Relaxed structures from a DFT study of interstitial Co at the extrinsic stacking fault on (111) in Si (Fd-3m)

They can include metastable forms and reference structures, such as a clean host or a free molecule. Learned potentials proposed many of the starting structures, and made any amorphous part.

A guest at one site (CoSi240, charge +1, net moment 2 μB), relaxed in r2SCAN:
241
Lattice="11.5496 -6.6682 0 0 13.3363 0 0 0 31.4698" pbc="T T T"
Co 3.85 2.223 0.773
Si 5.775 -3.332 2.343
Si 9.627 -3.335 2.343
Si 3.85 -0.008 2.347
Si 7.711 -0.006 2.346
Si 1.918 3.339 2.347
Si 5.783 3.339 2.347
Si 9.623 3.333 2.343
Si 0.002 6.668 2.343
Si 3.85 6.681 2.346
Si 7.698 6.668 2.343
Si 11.54 6.663 2.346
Si 1.925 10.005 2.343
Si 11.547 -4.457 3.129
Si 7.7 -4.445 3.133
Si 5.788 -1.108 3.129
Si 9.633 -1.115 3.136
Si 7.704 2.211 3.129
Si 1.934 5.567 3.129
Si 5.767 5.567 3.129
Si 9.617 5.553 3.136
Si 0.001 8.892 3.133
Si 3.851 8.901 3.136
Si 1.913 12.229 3.129
Si 3.85 2.223 3.186
Si 7.7 -4.445 5.489
Si 1.927 -1.112 5.488
Si 5.774 -1.112 5.488
Si 9.625 -1.111 5.491
Si 0 2.225 5.488
Si 3.85 2.223 5.538
Si 7.701 2.226 5.488
Si 1.923 5.557 5.488
Si 5.777 5.557 5.488
Si 9.625 5.557 5.491
Si 0 8.891 5.489
Si 3.85 8.891 5.491
Si 9.625 -5.556 6.274
Si 3.85 -2.223 6.275
Si 7.7 -2.223 6.274
Si 1.915 1.106 6.281
Si 5.786 1.106 6.281
Si 9.626 1.112 6.274
Si 0 4.446 6.275
Si 7.701 4.447 6.275
Si 3.85 4.458 6.281
Si 1.925 7.78 6.274
Si 5.776 7.78 6.274
Si 0.001 11.114 6.274
Si 9.626 -5.555 8.631
Si 3.85 -2.222 8.632
Si 7.699 -2.222 8.631
Si 1.925 1.112 8.639
Si 5.776 1.112 8.638
Si 9.624 1.113 8.631
Si 0 4.446 8.632
Si 3.85 4.447 8.638
Si 7.7 4.446 8.632
Si 1.925 7.779 8.631
Si 5.776 7.779 8.631
Si 0.001 11.114 8.631
Si 5.775 -3.334 9.415
Si 9.625 -3.333 9.415
Si -0.001 0 9.417
Si 3.85 -0.001 9.418
Si 7.702 0 9.417
Si 1.924 3.336 9.418
Si 5.777 3.335 9.418
Si 9.626 3.335 9.415
Si 0 6.669 9.415
Si 3.85 6.671 9.417
Si 7.701 6.669 9.415
Si 1.925 10.002 9.415
Si 5.775 -3.334 11.77
Si 9.625 -3.333 11.77
Si 0 0 11.772
Si 3.85 0 11.773
Si 7.7 0 11.772
Si 1.925 3.335 11.773
Si 5.775 3.335 11.773
Si 9.625 3.335 11.77
Si 0 6.669 11.77
Si 3.85 6.669 11.772
Si 7.7 6.669 11.77
Si 1.925 10.003 11.77
Si 7.7 -4.445 12.558
Si 1.925 -1.111 12.558
Si 5.776 -1.111 12.558
Si 9.626 -1.111 12.558
Si 0 2.223 12.558
Si 3.85 2.223 12.559
Si 7.701 2.223 12.558
Si 1.925 5.558 12.558
Si 5.776 5.558 12.558
Si 9.625 5.557 12.558
Si 0 8.892 12.558
Si 3.85 8.892 12.558
Si 7.7 -4.445 14.933
Si 1.925 -1.111 14.934
Si 5.776 -1.111 14.934
Si 9.625 -1.111 14.934
Si 0 2.223 14.934
Si 3.85 2.224 14.934
Si 7.701 2.223 14.934
Si 1.925 5.558 14.934
Si 5.775 5.558 14.934
Si 9.625 5.557 14.934
Si 0.001 8.892 14.933
Si 3.85 8.892 14.934
Si 5.775 -3.333 15.72
Si 9.625 -3.333 15.72
Si 0 0.001 15.72
Si 3.85 0 15.72
Si 7.7 0.001 15.72
Si 1.925 3.335 15.72
Si 5.775 3.335 15.72
Si 9.625 3.335 15.72
Si 0 6.669 15.72
Si 3.85 6.669 15.72
Si 7.7 6.669 15.72
Si 1.925 10.003 15.72
Si 5.776 -3.333 18.073
Si 9.625 -3.333 18.073
Si 0.001 0.001 18.073
Si 3.851 0.001 18.073
Si 7.701 0.001 18.073
Si 1.926 3.335 18.073
Si 5.776 3.335 18.073
Si 9.626 3.335 18.073
Si 0.001 6.669 18.073
Si 3.851 6.669 18.073
Si 7.7 6.669 18.073
Si 1.926 10.003 18.073
Si 9.625 -5.556 18.86
Si 3.85 -2.222 18.859
Si 7.7 -2.222 18.86
Si 1.926 1.112 18.859
Si 5.775 1.112 18.859
Si 9.625 1.112 18.86
Si 0 4.446 18.859
Si 3.85 4.446 18.859
Si 7.701 4.446 18.859
Si 1.925 7.78 18.86
Si 5.775 7.78 18.86
Si 0.001 11.114 18.86
Si 9.625 -5.556 21.236
Si 3.851 -2.222 21.235
Si 7.701 -2.222 21.235
Si 1.926 1.112 21.234
Si 5.776 1.112 21.234
Si 9.626 1.112 21.236
Si 0 4.446 21.235
Si 3.851 4.446 21.234
Si 7.701 4.446 21.235
Si 1.925 7.781 21.236
Si 5.776 7.781 21.236
Si 0 11.114 21.235
Si 5.776 -3.333 22.023
Si 9.626 -3.334 22.023
Si 0.001 0.001 22.021
Si 3.851 0 22.02
Si 7.701 0.001 22.021
Si 1.925 3.335 22.02
Si 5.776 3.335 22.02
Si 9.625 3.335 22.023
Si 0.001 6.669 22.023
Si 3.851 6.669 22.021
Si 7.7 6.669 22.023
Si 1.926 10.004 22.023
Si 5.776 -3.333 24.378
Si 9.625 -3.334 24.378
Si 0.001 0.001 24.376
Si 3.85 -0.001 24.375
Si 7.7 0.001 24.376
Si 1.924 3.335 24.375
Si 5.777 3.335 24.375
Si 9.625 3.334 24.378
Si 0.001 6.669 24.379
Si 3.85 6.668 24.376
Si 7.7 6.669 24.379
Si 1.925 10.003 24.378
Si 7.7 -4.445 25.162
Si 1.925 -1.109 25.161
Si 5.776 -1.109 25.161
Si 9.625 -1.111 25.159
Si 0.002 2.222 25.161
Si 3.85 2.223 25.151
Si 7.699 2.222 25.161
Si 1.927 5.557 25.161
Si 5.774 5.557 25.161
Si 9.626 5.558 25.159
Si 0.001 8.892 25.162
Si 3.851 8.891 25.159
Si 7.7 -4.445 27.519
Si 1.924 -1.11 27.519
Si 5.777 -1.11 27.519
Si 9.621 -1.109 27.515
Si 0 2.221 27.519
Si 3.85 2.223 27.506
Si 7.7 2.222 27.519
Si 1.927 5.558 27.519
Si 5.774 5.558 27.519
Si 9.629 5.56 27.515
Si 0 8.891 27.519
Si 3.85 8.887 27.515
Si 9.625 -5.556 28.305
Si 3.851 -2.224 28.292
Si 7.7 -2.222 28.305
Si 1.933 1.117 28.299
Si 5.768 1.117 28.298
Si 9.625 1.112 28.305
Si -0.001 4.447 28.292
Si 3.851 4.437 28.299
Si 7.702 4.447 28.292
Si 1.926 7.78 28.305
Si 5.775 7.78 28.305
Si 0.001 11.114 28.305
Si 11.511 -2.2 30.646
Si 7.739 4.468 30.646
Si 3.85 11.068 30.647
Si 9.63 -5.554 30.661
Si 7.695 -2.219 30.661
Si 1.92 1.108 30.659
Si 5.781 1.108 30.659
Si 9.62 1.114 30.66
Si 3.85 4.453 30.659
Si 1.925 7.774 30.66
Si 5.775 7.774 30.66
Si 0.005 11.117 30.661
Si 3.851 -0.053 31.435
Si 1.88 3.361 31.436
Si 5.82 3.361 31.436
Si 9.614 -3.336 31.458
Si 7.703 -0.001 31.465
Si 11.547 0.01 31.458
Si 9.636 3.332 31.458
Si 3.851 6.672 31.465
Si 7.704 6.679 31.458
Si 11.548 6.667 31.465
Si 1.918 9.994 31.458
Si 5.783 9.994 31.458

A guest at one site (CoSi240, charge +1, net moment 2 μB), relaxed in r2SCAN:
241
Lattice="11.5496 -6.6682 0 0 13.3363 0 0 0 31.4698" pbc="T T T"
Si 3.839 -0.019 0.012
Si 1.897 3.332 0.006
Si 5.853 3.32 0.068
Si 7.696 0 2.345
Si 11.543 0.001 2.349
Si 9.621 3.336 2.348
Si 3.845 6.667 2.348
Si 11.547 6.668 2.347
Si 5.771 9.999 2.348
Si 9.615 -3.336 2.351
Si 3.838 -0.011 2.365
Si 1.908 3.335 2.363
Si 5.746 3.34 2.405
Si 7.698 6.667 2.35
Si 1.917 10 2.352
Si 11.536 -4.449 3.14
Si 5.773 -1.115 3.133
Si 9.621 -1.113 3.135
Si 3.823 2.211 3.146
Si 7.696 2.223 3.133
Si 11.543 2.221 3.137
Si 1.919 5.56 3.135
Si 5.77 5.571 3.148
Si 9.623 5.557 3.135
Si 3.844 8.892 3.132
Si 7.693 8.889 3.138
Si 1.913 12.219 3.144
Si 11.543 -4.447 5.496
Si 5.773 -1.112 5.491
Si 9.62 -1.111 5.492
Si 3.842 2.221 5.502
Si 7.696 2.222 5.492
Si 11.545 2.222 5.494
Si 1.922 5.558 5.493
Si 5.771 5.562 5.503
Si 9.622 5.557 5.492
Si 3.846 8.889 5.491
Si 7.695 8.89 5.494
Si 1.919 12.223 5.498
Si 7.697 -2.223 6.277
Si 11.546 -2.222 6.275
Si 1.917 1.109 6.282
Si 5.771 1.11 6.275
Si 9.621 1.111 6.276
Si 3.846 4.447 6.278
Si 7.698 4.446 6.276
Si 11.544 4.444 6.28
Si 1.921 7.781 6.277
Si 5.771 7.784 6.282
Si 9.619 7.779 6.279
Si 3.847 11.113 6.274
Si 7.697 -2.223 8.633
Si 11.547 -2.222 8.632
Si 1.921 1.111 8.637
Si 5.772 1.111 8.633
Si 9.621 1.111 8.633
Si 3.847 4.446 8.634
Si 7.698 4.445 8.633
Si 11.546 4.445 8.636
Si 1.922 7.78 8.633
Si 5.772 7.781 8.637
Si 9.621 7.779 8.635
Si 3.848 11.113 8.632
Si 5.773 -3.333 9.418
Si 9.623 -3.334 9.415
Si 3.848 -0.001 9.415
Si 7.697 0 9.416
Si 11.547 0 9.415
Si 1.922 3.334 9.416
Si 5.773 3.334 9.415
Si 9.622 3.334 9.417
Si 3.847 6.669 9.417
Si 7.697 6.668 9.417
Si 11.546 6.667 9.418
Si 1.923 10.003 9.416
Si 11.548 -6.668 11.772
Si 5.774 -3.333 11.772
Si 9.624 -3.334 11.77
Si 3.849 0 11.77
Si 7.698 0 11.77
Si 11.548 0 11.77
Si 1.923 3.335 11.771
Si 5.774 3.334 11.77
Si 9.623 3.334 11.771
Si 3.848 6.668 11.771
Si 7.698 6.668 11.771
Si 1.924 10.002 11.77
Si 7.699 -4.445 12.556
Si 1.924 -1.111 12.556
Si 5.774 -1.111 12.558
Si 9.624 -1.111 12.556
Si -0.001 2.223 12.557
Si 3.849 2.223 12.556
Si 7.698 2.223 12.557
Si 1.924 5.557 12.557
Si 5.774 5.557 12.557
Si 9.623 5.557 12.558
Si -0.001 8.891 12.556
Si 3.849 8.891 12.557
Si 7.701 -4.445 14.931
Si 1.926 -1.111 14.931
Si 5.776 -1.111 14.933
Si 9.626 -1.111 14.931
Si 0.001 2.224 14.932
Si 3.851 2.223 14.931
Si 7.7 2.223 14.932
Si 1.926 5.557 14.932
Si 5.775 5.557 14.932
Si 9.625 5.557 14.933
Si 0.001 8.891 14.931
Si 3.851 8.891 14.932
Si 5.776 -3.334 15.716
Si 9.626 -3.333 15.717
Si 0.001 0.001 15.717
Si 3.85 0.001 15.717
Si 7.701 0 15.718
Si 1.926 3.335 15.717
Si 5.775 3.335 15.717
Si 9.626 3.334 15.717
Si 0.001 6.669 15.718
Si 3.851 6.669 15.718
Si 7.7 6.669 15.717
Si 1.926 10.002 15.716
Si 5.778 -3.334 18.069
Si 9.628 -3.332 18.07
Si 0.003 0.001 18.069
Si 3.852 0.001 18.07
Si 7.703 0.001 18.07
Si 1.928 3.335 18.07
Si 5.778 3.335 18.07
Si 9.629 3.334 18.069
Si 0.003 6.669 18.07
Si 3.852 6.669 18.071
Si 7.702 6.67 18.07
Si 1.927 10.003 18.068
Si 9.628 -5.555 18.854
Si 3.853 -2.223 18.852
Si 7.702 -2.222 18.856
Si 1.927 1.113 18.856
Si 5.778 1.112 18.855
Si 9.627 1.112 18.857
Si 0.003 4.446 18.856
Si 3.852 4.447 18.856
Si 7.704 4.447 18.852
Si 1.927 7.781 18.856
Si 5.777 7.781 18.857
Si 0.003 11.115 18.854
Si 9.63 -5.554 21.228
Si 3.854 -2.226 21.225
Si 7.704 -2.223 21.231
Si 1.927 1.112 21.232
Si 5.78 1.111 21.23
Si 9.629 1.112 21.233
Si 0.004 4.447 21.231
Si 3.854 4.448 21.232
Si 7.708 4.449 21.226
Si 1.928 7.781 21.231
Si 5.778 7.782 21.233
Si 0.006 11.115 21.229
Si 5.779 -3.331 22.02
Si 9.63 -3.333 22.018
Si 0.003 0.001 22.019
Si 3.854 -0.004 22.008
Si 7.704 -0.001 22.018
Si 1.93 3.335 22.019
Si 5.783 3.337 22.009
Si 9.632 3.336 22.015
Si 0.005 6.669 22.019
Si 3.852 6.67 22.02
Si 7.707 6.672 22.013
Si 1.93 10.004 22.017
Si 5.782 -3.334 24.376
Si 9.632 -3.332 24.372
Si 0.002 0 24.374
Si 3.855 -0.013 24.361
Si 7.706 -0.002 24.374
Si 1.929 3.335 24.376
Si 5.802 3.347 24.362
Si 9.639 3.338 24.368
Si 0.004 6.671 24.374
Si 3.852 6.673 24.376
Si 7.712 6.675 24.365
Si 1.932 10.005 24.371
Si 3.879 2.217 25.104
Si 7.717 2.223 25.145
Si 5.787 5.569 25.143
Si 7.708 -4.442 25.156
Si 1.927 -1.109 25.158
Si 5.78 -1.109 25.16
Si 9.632 -1.111 25.159
Si 0.004 2.222 25.16
Si 1.929 5.558 25.163
Si 9.628 5.558 25.161
Si 0.01 8.894 25.157
Si 3.855 8.895 25.16
Si 3.772 2.238 27.44
Si 7.696 -4.437 27.512
Si 11.528 -4.448 27.516
Si 5.749 -1.13 27.524
Si 9.616 -1.109 27.515
Si 7.728 2.226 27.502
Si 1.865 5.583 27.524
Si 5.786 5.577 27.496
Si 9.616 5.562 27.519
Si 0.001 8.904 27.512
Si 3.847 8.891 27.516
Si 1.914 12.221 27.514
Si 3.819 4.498 28.214
Si 7.695 -2.218 28.309
Si 11.524 -2.234 28.319
Si 1.895 1.105 28.304
Si 5.816 1.095 28.276
Si 9.642 1.11 28.304
Si 7.693 4.443 28.31
Si 11.539 4.451 28.31
Si 1.918 7.797 28.314
Si 5.776 7.792 28.304
Si 9.61 7.782 28.312
Si 3.828 11.108 28.319
Co 4.813 2.779 29.489
Si 9.635 -5.562 30.668
Si 7.707 -2.24 30.664
Si 11.533 -2.22 30.674
Si 1.932 1.115 30.667
Si 9.65 1.124 30.659
Si 3.81 4.463 30.702
Si 7.73 4.453 30.674
Si 1.93 7.776 30.669
Si 5.798 7.786 30.659
Si 0.015 11.112 30.666
Si 3.85 11.102 30.674
Si 5.806 1.06 30.763
Si 5.778 -3.333 31.461
Si 9.624 -3.346 31.465
Si 0.009 -0.004 31.459
Si 7.76 -0.025 31.454
Si 9.646 3.338 31.462
Si 0.009 6.667 31.463
Si 3.876 6.687 31.453
Si 7.711 6.673 31.464
Si 1.93 9.995 31.466

A guest at one site (CoSi240, charge +1, net moment 2 μB), relaxed in r2SCAN:
241
Lattice="11.5496 -6.6682 0 0 13.3363 0 0 0 31.4698" pbc="T T T"
Si 9.625 -3.34 2.338
Si 3.851 -0.006 2.339
Si 7.701 -0.006 2.339
Si 1.925 3.328 2.338
Si 5.776 3.328 2.338
Si 9.625 3.329 2.337
Si 0.001 6.661 2.337
Si 3.85 6.661 2.337
Si 7.699 6.662 2.339
Si 1.925 9.995 2.336
Si 5.775 9.997 2.337
Si 0 13.33 2.338
Si 5.777 -1.117 3.123
Si 9.626 -1.118 3.123
Si 0 2.217 3.121
Si 3.851 2.217 3.121
Si 7.701 2.217 3.121
Si 1.926 5.55 3.123
Si 5.775 5.55 3.123
Si 9.624 5.551 3.123
Si 0 8.884 3.118
Si 3.851 8.884 3.118
Si 7.7 8.885 3.121
Si 1.926 12.219 3.119
Si 5.777 -1.117 5.48
Si 9.626 -1.117 5.481
Si -0.001 2.218 5.478
Si 3.852 2.218 5.478
Si 7.701 2.218 5.477
Si 1.925 5.551 5.482
Si 5.774 5.551 5.481
Si 9.623 5.551 5.48
Si 0 8.882 5.473
Si 3.851 8.882 5.473
Si 7.699 8.886 5.477
Si 1.925 12.217 5.475
Si 7.703 -2.229 6.265
Si 1.926 1.106 6.254
Si 5.777 1.108 6.261
Si 9.625 1.106 6.262
Si 0.002 4.439 6.266
Si 3.849 4.439 6.266
Si 7.698 4.439 6.265
Si 1.926 7.776 6.261
Si 5.775 7.774 6.262
Si 9.624 7.776 6.261
Si 0 11.105 6.254
Si 3.851 11.104 6.253
Si 7.701 -2.228 8.624
Si 1.925 1.092 8.611
Si 5.779 1.107 8.618
Si 9.625 1.106 8.619
Si 0.001 4.441 8.627
Si 3.849 4.441 8.627
Si 7.699 4.44 8.624
Si 11.548 4.429 8.607
Si 1.925 7.777 8.618
Si 5.775 7.774 8.619
Si 9.622 7.775 8.618
Si 3.852 11.097 8.607
Si 9.629 -3.34 9.411
Si 3.854 -0.017 9.378
Si 7.702 -0.004 9.404
Si 1.926 3.312 9.393
Si 5.772 3.328 9.411
Si 9.625 3.328 9.404
Si 0.002 6.667 9.405
Si 3.849 6.667 9.405
Si 7.699 6.664 9.404
Si 11.546 6.651 9.378
Si 1.925 10 9.402
Si 5.776 9.996 9.404
Si 3.859 -0.017 11.728
Si 11.54 6.651 11.728
Si 5.771 -3.326 11.758
Si 9.594 -3.305 11.773
Si 7.697 0.009 11.758
Si 9.629 3.342 11.758
Si 1.925 3.383 11.752
Si 5.806 3.364 11.773
Si -0.001 6.688 11.758
Si 3.851 6.688 11.758
Si 7.702 6.677 11.758
Si 1.925 10.006 11.758
Si 11.515 -4.457 12.492
Si 3.885 2.211 12.492
Si 1.925 -1.1 12.553
Si 5.781 -1.107 12.557
Si 9.627 -1.085 12.559
Si 7.713 2.226 12.559
Si 1.925 5.594 12.559
Si 5.773 5.583 12.559
Si 9.619 5.561 12.557
Si 0 8.905 12.557
Si 3.85 8.905 12.557
Si 7.687 8.894 12.559
Co 1.925 1.829 13.745
Si 1.925 -1.1 14.936
Si 5.781 -1.107 14.932
Si 9.627 -1.085 14.93
Si 7.714 2.226 14.931
Si 1.925 5.595 14.93
Si 5.773 5.583 14.93
Si 9.619 5.561 14.932
Si 0.001 8.906 14.932
Si 3.85 8.906 14.932
Si 7.687 8.894 14.931
Si 11.515 -4.457 14.997
Si 3.885 2.211 14.998
Si 5.771 -3.326 15.73
Si 9.594 -3.304 15.716
Si 7.697 0.009 15.73
Si 9.629 3.342 15.73
Si 1.925 3.384 15.737
Si 5.806 3.364 15.716
Si -0.001 6.688 15.73
Si 3.851 6.688 15.73
Si 7.702 6.677 15.73
Si 1.925 10.007 15.73
Si 3.859 -0.017 15.76
Si 11.54 6.651 15.76
Si 9.629 -3.34 18.076
Si 3.854 -0.017 18.107
Si 7.702 -0.004 18.082
Si 1.926 3.312 18.093
Si 5.772 3.328 18.076
Si 9.625 3.328 18.082
Si 0.002 6.667 18.081
Si 3.849 6.667 18.081
Si 7.699 6.664 18.082
Si 11.547 6.651 18.107
Si 1.926 10 18.084
Si 5.776 9.997 18.082
Si 7.701 -2.228 18.866
Si 1.925 1.092 18.878
Si 5.778 1.107 18.871
Si 9.625 1.106 18.87
Si 0.002 4.441 18.862
Si 3.849 4.441 18.863
Si 7.7 4.44 18.866
Si 11.548 4.43 18.882
Si 1.925 7.777 18.87
Si 5.775 7.774 18.87
Si 9.622 7.775 18.871
Si 3.852 11.098 18.883
Si 7.702 -2.228 21.243
Si 5.777 1.108 21.247
Si 9.625 1.106 21.245
Si 0.001 4.439 21.241
Si 3.85 4.439 21.241
Si 7.699 4.44 21.243
Si 1.926 7.775 21.246
Si 5.775 7.774 21.245
Si 9.624 7.776 21.247
Si 1.926 1.106 21.253
Si 0 11.105 21.255
Si 3.851 11.105 21.255
Si 9.626 -3.338 22.032
Si 3.853 -0.006 22.035
Si 7.701 -0.006 22.032
Si 1.926 3.33 22.032
Si 5.775 3.33 22.032
Si 9.623 3.328 22.035
Si 0.001 6.663 22.03
Si 3.851 6.663 22.03
Si 7.7 6.662 22.032
Si 1.926 9.995 22.039
Si 5.778 9.996 22.035
Si -0.001 13.33 22.035
Si 9.626 -3.339 24.388
Si 3.851 -0.006 24.389
Si 7.7 -0.006 24.387
Si 1.925 3.329 24.388
Si 5.775 3.329 24.388
Si 9.623 3.328 24.389
Si 0 6.662 24.386
Si 3.85 6.662 24.386
Si 7.7 6.662 24.387
Si 1.925 9.995 24.392
Si 5.777 9.996 24.389
Si 0 13.331 24.389
Si 5.776 -1.117 25.171
Si 9.626 -1.117 25.17
Si 0.001 2.217 25.171
Si 3.85 2.217 25.171
Si 7.699 2.216 25.171
Si 1.926 5.551 25.17
Si 5.775 5.551 25.17
Si 9.625 5.551 25.171
Si 0 8.884 25.171
Si 3.852 8.884 25.171
Si 7.702 8.884 25.171
Si 1.926 12.219 25.171
Si 5.776 -1.117 27.528
Si 9.625 -1.117 27.527
Si 0.001 2.217 27.528
Si 3.85 2.217 27.528
Si 7.7 2.216 27.528
Si 1.925 5.551 27.527
Si 5.775 5.551 27.527
Si 9.625 5.551 27.528
Si 0 8.884 27.528
Si 3.851 8.884 27.528
Si 7.701 8.884 27.528
Si 1.925 12.219 27.528
Si 7.701 -2.229 28.31
Si 1.926 1.105 28.312
Si 5.775 1.105 28.311
Si 9.625 1.105 28.311
Si 0.001 4.439 28.31
Si 3.851 4.439 28.31
Si 7.7 4.439 28.31
Si 1.926 7.773 28.31
Si 5.776 7.773 28.311
Si 9.626 7.773 28.311
Si 0.001 11.107 28.31
Si 3.851 11.107 28.31
Si 7.7 -2.229 30.667
Si 1.925 1.105 30.669
Si 5.776 1.105 30.668
Si 9.625 1.105 30.668
Si 0.001 4.439 30.667
Si 3.85 4.439 30.667
Si 7.7 4.439 30.667
Si 1.925 7.773 30.667
Si 5.775 7.773 30.668
Si 9.625 7.773 30.668
Si 0 11.108 30.667
Si 3.851 11.108 30.667
Si 1.926 9.996 31.45
Si 9.625 -3.34 31.451
Si 3.851 -0.006 31.451
Si 7.701 -0.006 31.451
Si 1.926 3.328 31.451
Si 5.776 3.328 31.451
Si 9.625 3.328 31.45
Si 0.001 6.661 31.45
Si 3.85 6.661 31.45
Si 7.7 6.662 31.451
Si 5.776 9.997 31.45
Si 0 13.33 31.451
